Relaxed structures: amorphous In45Zn32Sn23 oxide

A learned potential made each cell by melting and quenching, and DFT then relaxed it at 0 K.

A cell of the glass, with its volume free (In18O58Sn9Zn13), relaxed in r2SCAN+rVV10:
98
Lattice="10.8383 0 0 0 10.8383 0 0 0 10.8383" pbc="T T T"
O 2.471 0.965 0.06
In 10.708 2.199 0.056
O 10.245 6.918 0.101
In 4.329 10.817 0.071
In 7.011 1.648 0.545
O 6.427 6.25 0.529
Sn 1.434 7.346 0.451
O 7.199 3.687 0.634
In 5.184 7.747 1.229
In 10.019 5.205 1.309
In 9.251 9.8 1.332
O 0.527 8.966 1.404
O 10.58 0.641 1.515
O 3.569 4.165 1.621
O 3.202 7.136 1.588
O 3.294 9.795 1.657
Sn 1.6 10.761 1.683
O 5.27 1.158 1.755
O 0.189 3.415 1.834
O 7.643 0.119 1.864
Sn 6.651 4.909 2.062
O 0.812 6.364 2.257
In 4 2.539 2.837
O 8.517 5.368 2.791
Zn 2.692 5.516 2.764
O 9.041 8.231 2.759
O 5.451 9.079 2.843
O 2.173 1.406 2.912
O 5.898 6.491 3.054
Sn 6.249 0.022 3.339
Sn 0.098 8.043 3.385
O 5.735 3.783 3.472
In 3.476 8.677 3.535
Sn 0.82 2.736 3.615
O 1.509 9.472 3.747
In 7.511 7.417 4.042
O 2.552 3.718 4.191
O 3.366 6.626 4.349
O 4.773 1.219 4.363
O 7.537 1.046 4.567
Zn 9.269 5.131 4.643
Zn 4.989 5.475 4.703
O 10.823 1.307 4.769
O 6.934 9.287 4.8
O 10.687 3.941 4.854
O 0.377 6.722 4.855
O 10.087 9.236 5.158
In 6.343 2.674 5.252
O 3.942 9.512 5.448
Zn 0.793 10.483 5.364
O 7.989 3.908 5.707
O 6.197 6.607 5.719
O 8.737 6.713 5.684
Zn 2.131 6.569 5.787
In 8.308 10.253 5.945
In 9.604 2.514 6.02
Zn 2.865 3.827 6.113
O 4.848 4.069 6.127
In 3.799 0.646 6.179
In 5.488 8.442 6.259
Sn 10.397 7.646 6.525
O 1.836 0.103 6.913
O 5.654 1.489 6.924
Zn 7.402 5.563 6.933
O 1.52 8.016 6.918
O 8.802 0.944 7.175
O 2.049 5.189 7.323
O 3.121 2.37 7.448
O 6.692 9.59 7.596
O 9.442 8.924 7.747
O 10.238 3.258 7.836
O 4.401 7.817 7.948
Zn 2.664 9.139 7.998
In 5.08 3.145 8.144
O 10.24 6.253 8.053
Zn 5.895 0.242 8.393
O 7.01 4.046 8.356
Sn 0.482 4.668 8.728
In 3.204 6.364 8.749
O 7.248 6.746 8.673
O 3.717 10.708 8.674
Sn 2.08 1.181 8.775
In 9.324 10.752 8.888
Zn 8.603 3.233 8.996
Zn 6.099 8.266 9.035
O 4.4 4.712 9.421
In 9.052 7.496 9.37
O 0.325 0.584 9.457
O 1.571 3.05 9.625
O 2.356 8.139 9.733
O 5.598 1.493 9.803
Zn 6.416 5.213 9.793
O 8.709 1.6 10.123
O 1.738 5.576 10.173
O 9.941 4.182 10.267
O 8.643 9.363 10.279
O 5.545 9.155 10.603
Zn 2.947 4.004 10.709

A cell of the glass, with its volume free (In18O58Sn9Zn13), relaxed in r2SCAN+rVV10:
98
Lattice="10.7712 0 0 0 10.7712 0 0 0 10.7712" pbc="T T T"
In 1.113 4.627 0.108
O 0.102 0.271 0.172
O 3.236 10.574 0.197
Zn 9.817 6.996 0.337
Sn 5.148 6.949 0.495
O 6.186 2.302 0.575
O 10.646 3.239 0.901
O 4.972 4.936 0.986
O 8.543 1.308 1.103
O 3.31 7.482 1.094
O 6.284 10.056 1.214
O 7.938 4.33 1.388
O 0.534 6.287 1.543
Zn 7.79 8.78 1.582
O 3.882 2.061 1.667
Zn 10.292 0.63 1.946
O 2.363 4.406 1.861
O 8.81 7.044 2.111
O 6.275 7.273 2.104
In 4.162 10.694 2.068
Zn 7.399 2.457 2.228
Sn 2.317 6.34 2.486
O 9.442 9.682 2.578
Sn 4.187 3.814 2.677
In 10.743 3.735 2.861
Sn 7.448 5.616 2.852
In 10.443 7.936 3.084
O 2.42 10.639 3.254
O 6.156 3.885 3.358
O 0.018 1.738 3.455
O 1.677 7.878 3.575
O 3.774 5.68 3.742
O 4.822 9.437 3.688
O 7.63 1.419 3.864
O 8.938 4.489 3.856
Zn 6.168 8.168 3.967
Zn 8.879 10.769 4.146
O 0.949 5.102 4.164
O 3.377 2.869 4.292
In 1.83 1.389 4.524
O 6.953 6.512 4.588
In 3.037 9.105 4.662
O 7.585 9.291 4.895
O 9.932 7.356 5.019
In 7.724 3.041 5.072
In 10.089 5.359 5.501
In 2.533 5.535 5.534
Zn 4.568 3.063 5.754
O 9.969 10.317 5.782
O 2.406 10.605 6.002
O 0.903 2.263 6.186
O 2.917 7.501 6.152
O 6.282 3.86 6.338
Zn 6.64 5.778 6.318
Sn 8.981 8.522 6.285
In 6.578 10.525 6.259
O 9.201 3.729 6.443
O 5.147 1.347 6.52
O 7.874 1.41 6.698
O 4.926 9.349 6.79
O 3.361 4.181 6.866
Zn 0.968 9.808 6.955
In 9.935 1.484 7.104
O 0.795 5.395 7.076
O 8.367 6.411 7.349
O 7.67 9.192 7.624
In 3.806 0.157 7.656
O 5.454 6.451 7.668
O 10.451 8.446 7.727
In 1.683 3.236 7.848
Sn 4.052 7.884 7.868
In 6.481 2.421 7.971
In 9.303 4.625 8.344
O 0.305 0.174 8.368
In 0.947 6.988 8.512
O 2.664 9.257 8.495
Zn 4.015 4.999 8.563
O 2.807 1.573 8.753
O 10.534 2.886 8.75
In 7.13 7.583 8.818
O 2.937 6.587 8.989
O 5.609 0.838 9.195
O 5.231 3.667 9.216
O 7.905 3.408 9.286
O 8.553 0.446 9.351
Sn 9.974 9.739 9.594
O 2.572 3.925 9.677
O 10.424 5.739 9.71
O 5.205 8.224 9.694
Zn 1.679 0.539 9.942
O 6.826 6.149 10.293
O 0.593 8.326 10.257
Zn 9.693 2.071 10.388
In 4.081 2.2 10.356
O 8.562 8.458 10.376
Zn 2.514 8.808 10.553
Sn 7.032 0.555 10.666
Sn 6.626 4.183 10.658

A cell of the glass, with its volume free (In18O58Sn9Zn13), relaxed in r2SCAN+rVV10:
98
Lattice="10.9442 0 0 0 10.9442 0 0 0 10.9442" pbc="T T T"
O 1.022 4.885 0.28
O 2.704 10.275 0.259
O 6.483 10.745 0.281
O 5.239 5.158 0.385
O 1.766 7.459 0.577
Sn 8.18 9.731 0.83
In 4.661 9.873 0.882
Sn 2.584 1.235 1.104
Sn 1.006 9.331 1.085
In 8.12 2.066 1.218
In 4.238 6.76 1.22
O 8.506 6.193 1.301
O 9.967 8.707 1.347
Zn 6.742 5.262 1.556
O 10.197 3.071 1.733
O 8.973 0.272 1.841
Zn 1.158 6.007 1.889
O 0.959 0.232 2.099
O 1.984 2.746 2.239
Zn 9.476 4.738 2.208
O 7.744 3.854 2.418
O 7.348 8.848 2.372
O 3.886 0.396 2.45
O 4.331 8.592 2.477
O 2.917 5.79 2.7
O 5.83 6.444 2.782
In 9.041 7.536 2.9
O 6.799 1.49 2.988
O 1.571 8.789 3.043
O 10.581 5.957 3.235
Zn 0.335 2.473 3.352
Zn 2.854 3.882 3.496
In 9.691 0.001 3.727
Zn 2.784 7.476 3.77
Sn 5.887 8.405 3.777
In 2.204 10.627 3.926
In 4.995 1.288 4.039
O 4.628 3.445 3.998
O 9.471 2.15 4.249
Sn 7.62 2.834 4.224
O 10.005 8.771 4.348
In 5.276 5.364 4.485
O 7.536 7.531 4.592
O 1.266 3.573 4.794
O 0.436 0.423 4.905
O 4.485 7.337 4.853
O 5.746 10.136 4.914
O 3.339 0.885 5.212
O 7.079 4.495 5.153
In 0.16 5.392 5.246
O 1.676 6.767 5.428
Zn 0.698 8.514 5.419
O 8.54 10.578 5.551
O 6.501 1.853 5.747
O 2.458 9.201 5.738
Sn 8.705 8.418 5.944
O 9.501 6.6 6.326
Zn 10.255 0.161 6.514
O 4.657 5.255 6.565
Sn 6.793 10.883 6.586
In 1.053 2.626 6.742
In 3.405 7.299 6.679
In 6.065 3.664 6.915
O 10.63 4.323 6.917
In 3.494 10.518 6.928
O 10.374 9.179 7.026
O 7.355 8.965 7.333
O 7.974 3.766 7.601
O 4.523 8.667 7.729
O 5.185 0.376 7.759
O 10.514 1.499 7.808
O 2.154 0.813 7.906
Sn 9.193 5.34 7.918
Zn 3.482 4.652 7.979
O 7.703 0.616 8.304
O 1.994 3.571 8.321
O 2.791 6.404 8.481
O 4.867 3.203 8.565
In 8.768 2.325 8.82
O 7.552 6.332 8.797
In 6.143 7.984 8.872
In 9.839 8.855 8.971
Zn 3.089 2.117 9.056
Zn 0.692 0.521 9.223
O 10.257 6.806 9.189
In 5.978 1.001 9.565
O 9.676 4.217 9.636
In 1.274 6.329 9.774
O 8.1 8.665 10.092
O 0.253 9.832 10.112
Zn 8.546 6.591 10.436
O 9.664 1.627 10.539
O 1.472 1.886 10.468
O 7.019 2.608 10.461
Zn 5.242 3.534 10.49
O 4.187 1.738 10.717
O 5.158 8.091 10.747
Sn 0.021 3.202 10.838
